Relaxed structures: P4/nmm WO3(001) on Immm CsS(101)

4 cells of WO3(001) on 3 of CsS(101), with [010] along [10-1]; the film is strained by +3.7% and −3.2% in the plane and +0.2% along its normal. The learned potential PET-MAD placed the film on the substrate, for up to three pairs of terminations. DFT then relaxed up to 6 Å on each side of the interface, with the rest of the substrate held and the rest of the film rigid, and the same atoms of each slab alone.

The interface (30 Cs, 144 O, 30 S and 48 W atoms), relaxed in r2SCAN+rVV10:
252
Lattice="-8.349 5.9651 0 -2.2182 -11.9301 0 0 0 60.48" pbc="T T F"
Cs -8.893 -7.159 7.297
Cs -2.587 -7.159 7.297
Cs -4.631 -1.194 7.297
S -5.819 -8.063 8.401
S -9.1 -3.815 8.415
S -2.795 -3.815 8.415
S -7.862 -2.098 8.401
S -1.557 -2.098 8.401
S -4.838 2.15 8.415
Cs -3.915 -10.714 9.568
Cs -5.958 -4.749 9.568
Cs -8.002 1.216 9.568
Cs -6.824 -8.635 11.664
Cs -8.867 -2.67 11.664
Cs -2.562 -2.67 11.664
S -3.697 -9.58 12.847
S -6.964 -5.328 12.847
S -5.74 -3.615 12.847
S -9.008 0.637 12.847
S -2.702 0.637 12.847
S -7.784 2.35 12.847
Cs -3.834 -6.271 14.022
Cs -5.877 -0.306 14.022
Cs -7.921 5.659 14.022
Cs -6.783 -4.164 16.115
Cs -8.826 1.801 16.115
Cs -2.521 1.801 16.115
S -4.876 -6.82 17.29
S -9.957 -5.107 17.29
S -3.652 -5.107 17.29
S -6.92 -0.855 17.29
S -0.614 -0.855 17.29
S -5.696 0.858 17.29
Cs -1.745 -7.763 18.466
Cs -3.789 -1.798 18.466
Cs -5.832 4.167 18.466
Cs -4.694 -5.656 20.559
Cs -6.738 0.309 20.559
Cs -0.432 0.309 20.559
S -2.788 -8.312 21.734
S -7.869 -6.599 21.734
S -1.564 -6.599 21.734
S -4.831 -2.347 21.734
S -3.607 -0.634 21.734
S -6.875 3.618 21.734
Cs -5.912 -9.242 22.884
Cs -8.005 -3.287 22.86
Cs -1.696 -3.337 22.89
Cs -8.882 -7.102 25.038
Cs -4.67 -1.207 25.035
Cs -2.607 -7.132 25.358
S -1.489 -2.038 25.974
S -4.845 2.089 25.978
S -8.957 -3.855 26.104
S -7.765 -2.187 26.095
S -5.817 -8.215 26.244
S -2.628 -3.739 26.258
Cs -5.95 -4.736 27.861
Cs -2.119 0.898 28
Cs -7.836 1.75 27.995
O -3.747 -6.282 29.261
O -8.009 -3.232 29.347
O -0.571 -1.703 29.308
O -4.836 1.167 29.31
W -3.79 -6.246 30.971
W -0.599 -1.76 31.023
W -4.782 1.211 31.025
W -7.979 -3.254 31.051
O -5.676 -6.628 31.173
O -1.921 -5.849 31.25
O -7.731 -5.163 31.239
O -4.043 -4.341 31.17
O -6.093 -2.87 31.241
O -2.471 -2.157 31.245
O -2.892 1.598 31.169
O -8.702 2.29 31.175
O -5.014 3.109 31.246
O -3.562 -8.143 31.257
O -9.86 -3.649 31.31
O -8.217 -1.349 31.309
O -4.532 -0.693 31.275
O -0.845 0.142 31.258
O -6.663 0.824 31.267
O -7.066 4.585 31.274
W -3.311 -9.959 31.7
W -7.474 -6.989 31.673
W -4.282 -2.52 31.672
W -8.472 0.467 31.702
O -3.807 -6.231 33.273
O -7.964 -3.266 33.291
O -0.6 -1.778 33.279
O -4.762 1.218 33.279
O -3.358 -9.971 33.417
O -7.441 -6.984 33.392
O -4.273 -2.553 33.391
O -8.482 0.512 33.418
W -3.726 -6.23 35.029
W -7.898 -3.25 35.049
W -0.529 -1.761 35.041
W -4.701 1.227 35.041
O -3.581 -8.11 35.312
O -5.64 -6.615 35.336
O -1.955 -5.886 35.298
O -7.755 -5.127 35.312
O -4.058 -4.379 35.318
O -9.815 -3.633 35.336
O -6.13 -2.903 35.298
O -2.444 -2.141 35.336
O -8.232 -1.397 35.318
O -4.559 -0.653 35.312
O -0.861 0.094 35.318
O -6.619 0.841 35.336
O -2.933 1.571 35.298
O -8.733 2.329 35.312
O -5.036 3.077 35.318
O -7.108 4.553 35.298
W -3.23 -9.959 35.571
W -7.405 -6.976 35.571
W -4.208 -2.502 35.571
W -8.383 0.48 35.571
O -3.796 -6.244 37.237
O -7.971 -3.262 37.237
O -0.6 -1.771 37.237
O -4.774 1.212 37.237
O -3.302 -9.973 37.326
O -7.477 -6.99 37.326
O -4.28 -2.516 37.326
O -8.455 0.466 37.326
W -3.718 -6.231 38.99
W -7.893 -3.248 38.99
W -0.522 -1.757 38.99
W -4.696 1.225 38.99
O -3.581 -8.11 39.241
O -1.955 -5.886 39.228
O -7.755 -5.127 39.241
O -4.058 -4.379 39.248
O -6.13 -2.903 39.228
O -8.232 -1.397 39.248
O -4.559 -0.653 39.241
O -0.861 0.094 39.248
O -2.933 1.571 39.228
O -8.733 2.329 39.241
O -5.036 3.077 39.248
O -7.108 4.553 39.228
O -5.64 -6.615 39.265
O -9.815 -3.633 39.265
O -2.444 -2.141 39.265
O -6.619 0.841 39.265
W -3.23 -9.959 39.501
W -7.405 -6.976 39.501
W -4.208 -2.502 39.501
W -8.383 0.48 39.501
O -3.796 -6.244 41.166
O -7.971 -3.262 41.166
O -0.6 -1.771 41.166
O -4.774 1.212 41.166
O -3.302 -9.973 41.255
O -7.477 -6.99 41.255
O -4.28 -2.516 41.255
O -8.455 0.466 41.255
W -3.718 -6.231 42.92
W -7.893 -3.248 42.92
W -0.522 -1.757 42.92
W -4.696 1.225 42.92
O -3.581 -8.11 43.171
O -5.64 -6.615 43.195
O -1.955 -5.886 43.158
O -7.755 -5.127 43.171
O -4.058 -4.379 43.177
O -9.815 -3.633 43.195
O -6.13 -2.903 43.158
O -2.444 -2.141 43.195
O -8.232 -1.397 43.177
O -4.559 -0.653 43.171
O -0.861 0.094 43.177
O -6.619 0.841 43.195
O -2.933 1.571 43.158
O -8.733 2.329 43.171
O -5.036 3.077 43.177
O -7.108 4.553 43.158
W -3.23 -9.959 43.431
W -7.405 -6.976 43.431
W -4.208 -2.502 43.431
W -8.383 0.48 43.431
O -3.796 -6.244 45.096
O -7.971 -3.262 45.096
O -0.6 -1.771 45.096
O -4.774 1.212 45.096
O -3.302 -9.973 45.185
O -7.477 -6.99 45.185
O -4.28 -2.516 45.185
O -8.455 0.466 45.185
W -3.718 -6.231 46.85
W -7.893 -3.248 46.85
W -0.522 -1.757 46.85
W -4.696 1.225 46.85
O -3.581 -8.11 47.101
O -5.64 -6.615 47.125
O -1.955 -5.886 47.087
O -7.755 -5.127 47.101
O -4.058 -4.379 47.107
O -9.815 -3.633 47.125
O -6.13 -2.903 47.087
O -2.444 -2.141 47.125
O -8.232 -1.397 47.107
O -4.559 -0.653 47.101
O -0.861 0.094 47.107
O -6.619 0.841 47.125
O -2.933 1.571 47.087
O -8.733 2.329 47.101
O -5.036 3.077 47.107
O -7.108 4.553 47.087
W -3.23 -9.959 47.36
W -7.405 -6.976 47.36
W -4.208 -2.502 47.36
W -8.383 0.48 47.36
O -3.811 -6.24 49.03
O -7.986 -3.258 49.03
O -0.615 -1.766 49.03
O -4.79 1.216 49.03
O -3.312 -9.971 49.113
O -7.486 -6.989 49.113
O -4.29 -2.515 49.113
O -8.464 0.468 49.113
W -3.779 -6.24 50.749
W -7.953 -3.258 50.749
W -0.582 -1.766 50.749
W -4.757 1.216 50.749
O -2.004 -5.902 51.144
O -6.178 -2.919 51.144
O -2.982 1.555 51.144
O -7.156 4.537 51.144
O -3.579 -8.076 51.151
O -5.619 -6.602 51.188
O -7.753 -5.094 51.151
O -4.067 -4.423 51.166
O -9.793 -3.619 51.188
O -2.422 -2.128 51.188
O -8.242 -1.44 51.166
O -4.557 -0.62 51.151
O -0.871 0.051 51.166
O -6.597 0.855 51.188
O -8.731 2.363 51.151
O -5.046 3.034 51.166
W -3.283 -9.966 51.429
W -7.457 -6.984 51.429
W -4.261 -2.51 51.429
W -8.435 0.472 51.429
O -3.335 -9.965 53.113
O -7.509 -6.983 53.113
O -4.313 -2.509 53.113
O -8.488 0.474 53.113

The strained slab of P4/nmm WO3(001) alone (144 O and 48 W atoms), relaxed in r2SCAN+rVV10:
192
Lattice="-8.349 5.9651 0 -2.2182 -11.9301 0 0 0 38.4" pbc="T T F"
O -3.838 -6.21 7.324
O -8.012 -3.228 7.324
O -0.642 -1.736 7.324
O -4.817 1.246 7.324
W -3.749 -6.272 9.005
W -7.924 -3.289 9.005
W -0.553 -1.798 9.005
W -4.727 1.184 9.005
O -3.581 -8.135 9.239
O -1.931 -5.832 9.237
O -7.755 -5.153 9.239
O -6.106 -2.849 9.237
O -4.559 -0.679 9.239
O -2.909 1.625 9.237
O -8.733 2.303 9.239
O -7.084 4.607 9.237
O -5.687 -6.605 9.325
O -4.06 -4.331 9.323
O -9.862 -3.623 9.324
O -2.491 -2.132 9.325
O -8.234 -1.348 9.323
O -0.863 0.143 9.323
O -6.665 0.851 9.325
O -5.037 3.126 9.323
W -3.271 -9.992 9.695
W -7.446 -7.01 9.695
W -4.249 -2.536 9.695
W -8.424 0.447 9.695
O -3.782 -6.249 11.317
O -7.957 -3.266 11.317
O -0.586 -1.775 11.317
O -4.76 1.208 11.317
O -3.322 -9.956 11.419
O -7.497 -6.973 11.419
O -4.301 -2.499 11.419
O -8.475 0.483 11.419
W -3.714 -6.235 13.061
W -7.888 -3.252 13.061
W -0.517 -1.761 13.061
W -4.692 1.222 13.061
O -3.575 -8.111 13.338
O -1.95 -5.887 13.324
O -7.75 -5.128 13.338
O -4.053 -4.381 13.344
O -6.124 -2.904 13.324
O -8.227 -1.398 13.344
O -4.553 -0.655 13.338
O -0.856 0.093 13.344
O -2.928 1.569 13.324
O -8.728 2.328 13.338
O -5.031 3.076 13.344
O -7.103 4.552 13.324
O -5.635 -6.617 13.362
O -9.81 -3.634 13.362
O -2.439 -2.143 13.362
O -6.613 0.84 13.362
W -3.225 -9.96 13.597
W -7.399 -6.977 13.597
W -4.203 -2.503 13.597
W -8.378 0.479 13.597
O -3.791 -6.246 15.263
O -7.966 -3.263 15.263
O -0.595 -1.772 15.263
O -4.769 1.211 15.263
O -3.297 -9.974 15.352
O -7.472 -6.992 15.352
O -4.275 -2.518 15.352
O -8.45 0.465 15.352
W -3.713 -6.232 17.016
W -7.888 -3.25 17.016
W -0.517 -1.758 17.016
W -4.691 1.224 17.016
O -3.575 -8.111 17.267
O -5.635 -6.617 17.291
O -1.95 -5.887 17.254
O -7.75 -5.128 17.267
O -4.053 -4.381 17.273
O -9.81 -3.634 17.291
O -6.124 -2.904 17.254
O -2.439 -2.143 17.291
O -8.227 -1.398 17.273
O -4.553 -0.655 17.267
O -0.856 0.093 17.273
O -6.613 0.84 17.291
O -2.928 1.569 17.254
O -8.728 2.328 17.267
O -5.031 3.076 17.273
O -7.103 4.552 17.254
W -3.225 -9.96 17.527
W -7.399 -6.977 17.527
W -4.203 -2.503 17.527
W -8.378 0.479 17.527
O -3.791 -6.246 19.192
O -7.966 -3.263 19.192
O -0.595 -1.772 19.192
O -4.769 1.211 19.192
O -3.297 -9.974 19.282
O -7.472 -6.992 19.282
O -4.275 -2.518 19.282
O -8.45 0.465 19.282
W -3.713 -6.232 20.946
W -7.888 -3.25 20.946
W -0.517 -1.758 20.946
W -4.691 1.224 20.946
O -3.575 -8.111 21.197
O -5.635 -6.617 21.221
O -1.95 -5.887 21.183
O -7.75 -5.128 21.197
O -4.053 -4.381 21.203
O -9.81 -3.634 21.221
O -6.124 -2.904 21.183
O -2.439 -2.143 21.221
O -8.227 -1.398 21.203
O -4.553 -0.655 21.197
O -0.856 0.093 21.203
O -6.613 0.84 21.221
O -2.928 1.569 21.183
O -8.728 2.328 21.197
O -5.031 3.076 21.203
O -7.103 4.552 21.183
W -3.225 -9.96 21.457
W -7.399 -6.977 21.457
W -4.203 -2.503 21.457
W -8.378 0.479 21.457
O -3.791 -6.246 23.122
O -7.966 -3.263 23.122
O -0.595 -1.772 23.122
O -4.769 1.211 23.122
O -3.297 -9.974 23.211
O -7.472 -6.992 23.211
O -4.275 -2.518 23.211
O -8.45 0.465 23.211
W -3.713 -6.232 24.875
W -7.888 -3.25 24.875
W -0.517 -1.758 24.875
W -4.691 1.224 24.875
O -3.575 -8.111 25.127
O -1.95 -5.887 25.113
O -7.75 -5.128 25.127
O -4.053 -4.381 25.133
O -6.124 -2.904 25.113
O -8.227 -1.398 25.133
O -4.553 -0.655 25.127
O -0.856 0.093 25.133
O -2.928 1.569 25.113
O -8.728 2.328 25.127
O -5.031 3.076 25.133
O -7.103 4.552 25.113
O -5.635 -6.617 25.151
O -9.81 -3.634 25.151
O -2.439 -2.143 25.151
O -6.613 0.84 25.151
W -3.225 -9.96 25.386
W -7.399 -6.977 25.386
W -4.203 -2.503 25.386
W -8.378 0.479 25.386
O -3.307 -9.973 27.139
O -7.481 -6.99 27.139
O -3.806 -6.242 27.056
O -7.981 -3.259 27.056
O -4.285 -2.516 27.139
O -0.61 -1.768 27.056
O -8.459 0.466 27.139
O -4.784 1.215 27.056
W -3.773 -6.242 28.775
W -7.948 -3.259 28.775
W -0.577 -1.768 28.775
W -4.752 1.215 28.775
O -3.574 -8.078 29.177
O -5.613 -6.603 29.213
O -1.999 -5.903 29.17
O -7.748 -5.095 29.177
O -4.062 -4.424 29.192
O -9.788 -3.62 29.213
O -6.173 -2.92 29.17
O -2.417 -2.129 29.213
O -8.237 -1.441 29.192
O -4.552 -0.621 29.177
O -0.866 0.05 29.192
O -6.591 0.853 29.213
O -2.977 1.554 29.17
O -8.726 2.361 29.177
O -5.04 3.032 29.192
O -7.151 4.536 29.17
W -3.277 -9.968 29.455
W -7.452 -6.985 29.455
W -4.256 -2.511 29.455
W -8.43 0.471 29.455
O -3.33 -9.966 31.139
O -7.504 -6.984 31.139
O -4.308 -2.51 31.139
O -8.482 0.472 31.139
